Relaxed point defects in Ba2IrO5 (Pnma)

Each is one defect in a periodic cell, named by the atoms that it adds and removes. Nearby atoms may have rearranged, and its site needn't be the most stable one. Unless it was free, the lattice is the bulk crystal's, which may come from another functional.

One O vacancy (Ba32Ir16O79), relaxed in r2SCAN:
127
Lattice="-7.348 -11.3686 0 0 -22.7372 0 7.348 0 11.5526" pbc="T T T"
O 0.003 -22.736 0.01
O -0.022 -19.893 0.014
O -0.001 -17.063 0.023
O -0.024 -11.396 0.041
O -0.01 -14.225 0.05
Ir -6.098 -18.488 0.727
Ir -6.108 -12.801 0.74
Ir -6.118 -29.854 0.768
Ir -6.114 -24.17 0.782
Ba -2.462 -24.168 0.932
Ba -2.488 -18.492 0.903
Ba -2.469 -7.114 0.908
O -2.143 -27.01 0.997
O -2.176 -21.323 0.984
O -2.159 -15.653 1.028
Ba -2.483 -12.789 0.969
O -2.162 -9.935 1.007
O -5.025 -31.226 1.416
O -5.017 -28.487 1.405
O -5.006 -25.536 1.409
O -5.013 -22.8 1.408
O -4.998 -19.845 1.391
O -5.005 -17.113 1.367
O -5.007 -14.166 1.378
O -5.02 -11.434 1.402
O 0.14 -24.184 2.275
O 0.163 -18.485 2.322
O 0.171 -12.79 2.337
O 0.169 -7.119 2.265
Ba 0.09 -21.324 2.46
Ba 0.117 -15.649 2.497
Ba 0.1 -9.935 2.481
Ba 0.119 -4.299 2.45
Ba -3.529 -26.997 3.333
Ba -3.569 -21.306 3.327
Ba -3.549 -15.647 3.332
O -3.381 -29.785 3.443
Ba -3.562 -9.889 3.386
O -3.501 -24.133 3.505
O -3.477 -18.474 3.489
O -3.55 -12.826 3.528
O -1.218 -28.371 4.392
O -1.336 -25.493 4.422
O -1.343 -22.76 4.423
O -1.321 -19.827 4.446
O -1.335 -17.088 4.44
O -1.321 -14.101 4.425
O -1.453 -11.358 4.447
O -1.223 -8.428 4.418
Ba 1.155 -24.213 4.76
O 1.478 -21.439 4.774
O 1.532 -15.635 4.784
O 1.515 -9.952 4.776
O 1.548 -4.215 4.777
Ba 1.267 -18.521 4.873
Ba 1.19 -12.792 4.882
Ba 1.198 -7.071 4.863
Ir -2.335 -29.787 5.024
Ir -2.439 -24.133 5.059
Ir -2.435 -18.464 5.06
Ir -2.481 -12.794 5.082
O -3.604 -28.336 5.748
O -3.523 -31.078 5.756
O -3.586 -14.291 5.828
O 3.666 -14.167 5.812
O 3.665 -11.352 5.809
O 3.671 -8.531 5.795
O 3.628 -5.705 5.792
O 3.504 -22.875 5.867
Ir 2.239 -21.535 6.549
Ir 2.457 -15.638 6.517
Ir 2.403 -9.939 6.523
Ir 2.432 -4.242 6.531
Ba -1.195 -26.982 6.698
Ba -1.353 -21.289 6.732
Ba -1.169 -15.636 6.698
Ba -1.214 -9.902 6.697
O -1.445 -29.76 6.79
O -1.497 -24.11 6.802
O -1.552 -18.452 6.815
O -1.528 -12.75 6.803
O 1.375 -25.542 7.142
O 1.195 -20.111 7.104
O 1.382 -17.054 7.128
O 1.3 -11.31 7.145
O 1.301 -8.563 7.136
O 1.324 -14.292 7.165
O 1.29 -5.576 7.152
O 3.503 -15.641 8.084
O 3.447 -9.938 8.097
O 3.461 -4.293 8.112
O 3.19 -21.547 8.15
Ba 3.561 -18.524 8.171
Ba 3.553 -12.792 8.249
Ba 3.62 -24.255 8.325
Ba 3.535 -7.087 8.252
Ba -0.115 -29.826 9.102
Ba -0.102 -18.504 9.085
Ba -0.098 -12.787 9.093
Ba -0.149 -24.219 9.168
O -0.18 -15.654 9.248
O -0.168 -26.994 9.296
O -0.178 -21.415 9.255
O -0.157 -9.952 9.265
O 5.002 -19.974 10.129
O 5.026 -22.708 10.176
O 5.007 -17.009 10.193
O 5.006 -14.266 10.217
O 4.986 -11.34 10.212
O 5.033 -8.601 10.155
O 5.005 -5.644 10.182
O 5.012 -2.904 10.193
O 2.174 -18.491 10.544
O 2.137 -24.178 10.586
Ba 2.474 -15.648 10.627
O 2.161 -12.785 10.561
O 2.157 -7.119 10.587
Ba 2.469 -27.019 10.687
Ba 2.471 -21.34 10.688
Ba 2.481 -9.951 10.669
Ir 6.109 -21.325 10.806
Ir 6.102 -15.645 10.846
Ir 6.11 -9.975 10.819
Ir 6.116 -4.281 10.809
O 0.03 -19.93 11.526
O 0.009 -17.075 11.53
O 0.019 -14.227 11.529
